Relaxed surfaces of Mg5CdS6 (C2/m)

Miller indices refer to the conventional cell with roughly a = 6.5 Å, b = 11.2 Å, c = 6.5 Å, beta = 109.7°. A slab's termination, or an adsorbate's site, needn't be the most stable one. Unless it was free, the lattice is the bulk crystal's, which may come from another functional.

A (131) slab (4 Cd, 20 Mg and 24 S atoms), relaxed in r2SCAN:
48
Lattice="8.3043 0 0 -3.3245 9.9733 0 0 0 22.3633" pbc="T T F"
S 4.981 1.665 7.102
S 8.28 0.051 7.193
S 1.679 3.319 7.203
S 6.659 4.929 7.19
S 3.284 6.63 7.167
S 0.041 8.333 7.184
Cd -2.489 7.478 7.294
Mg 2.496 0.84 7.397
Mg -0.814 2.498 7.402
Mg 4.144 4.152 7.39
Mg 0.819 5.801 7.38
Mg 2.506 9.144 7.388
Cd 4.988 1.66 9.767
Mg 1.679 3.331 9.806
Mg -1.653 4.995 9.814
Mg 3.329 6.65 9.798
Mg -0.007 8.304 9.802
Mg 4.974 9.959 9.81
S 2.447 0.806 9.898
S -0.774 2.519 9.913
S 4.133 4.215 9.905
S 0.828 5.822 9.867
S -2.478 7.472 9.94
S 2.51 9.079 9.903
S 8.301 0.005 12.423
S 4.995 1.655 12.496
Mg 7.476 2.482 12.549
S 1.69 3.263 12.459
S 6.597 4.958 12.45
S 3.376 6.671 12.465
S -0.012 8.372 12.461
Mg 2.494 0.828 12.565
Mg 4.144 4.146 12.557
Cd 0.835 5.817 12.597
Mg -2.475 7.491 12.553
Mg 2.506 9.147 12.562
Mg 5.004 1.676 14.983
Mg 1.679 3.326 14.973
Mg 6.637 4.98 14.962
Mg 3.327 6.638 14.967
Mg -0.008 8.307 14.976
Cd 0.008 -0.001 15.069
S 2.539 0.847 15.197
S -0.836 2.548 15.174
S 4.144 4.159 15.16
S -2.457 7.426 15.171
S 2.457 9.118 15.18
S 0.842 5.813 15.261

A (10-1) slab (4 Cd, 20 Mg and 24 S atoms), relaxed in r2SCAN:
48
Lattice="7.4259 0 0 0 11.1439 0 0 0 22.3929" pbc="T T F"
S 3.716 0 7.101
S 7.423 0 7.238
S 0.032 3.682 7.182
S 3.682 3.673 7.206
S 0.032 7.462 7.182
S 3.682 7.471 7.206
Cd 5.567 5.572 7.298
Mg 1.85 1.831 7.414
Mg 5.577 1.863 7.409
Mg 1.858 5.572 7.381
Mg 1.85 9.313 7.414
Mg 5.577 9.281 7.409
Cd 3.715 0 9.779
Mg 7.422 0 9.832
Mg 3.715 3.717 9.822
Mg 7.424 3.743 9.811
Mg 3.715 7.427 9.822
Mg 7.424 7.401 9.811
S 1.821 1.901 9.927
S 5.604 1.901 9.912
S 1.857 5.572 9.869
S 1.821 9.243 9.927
S 5.604 9.243 9.912
S 5.568 5.572 9.961
S 0 0 12.432
S 3.711 0 12.524
S 3.747 3.671 12.466
S 7.39 3.671 12.481
S 3.747 7.473 12.466
S 7.39 7.473 12.481
Mg 5.571 1.829 12.582
Mg 1.854 1.855 12.571
Cd 1.853 5.572 12.614
Mg 5.572 5.572 12.561
Mg 1.854 9.289 12.571
Mg 5.571 9.315 12.582
Mg 3.711 0 15.012
Mg 3.719 3.741 14.979
Mg 7.418 3.709 14.984
Mg 3.719 7.403 14.979
Mg 7.418 7.434 14.984
Cd 0.002 0 15.095
S 1.886 1.899 15.187
S 5.537 1.89 15.211
S 5.572 5.572 15.155
S 1.886 9.245 15.187
S 5.537 9.254 15.211
S 1.853 5.572 15.292
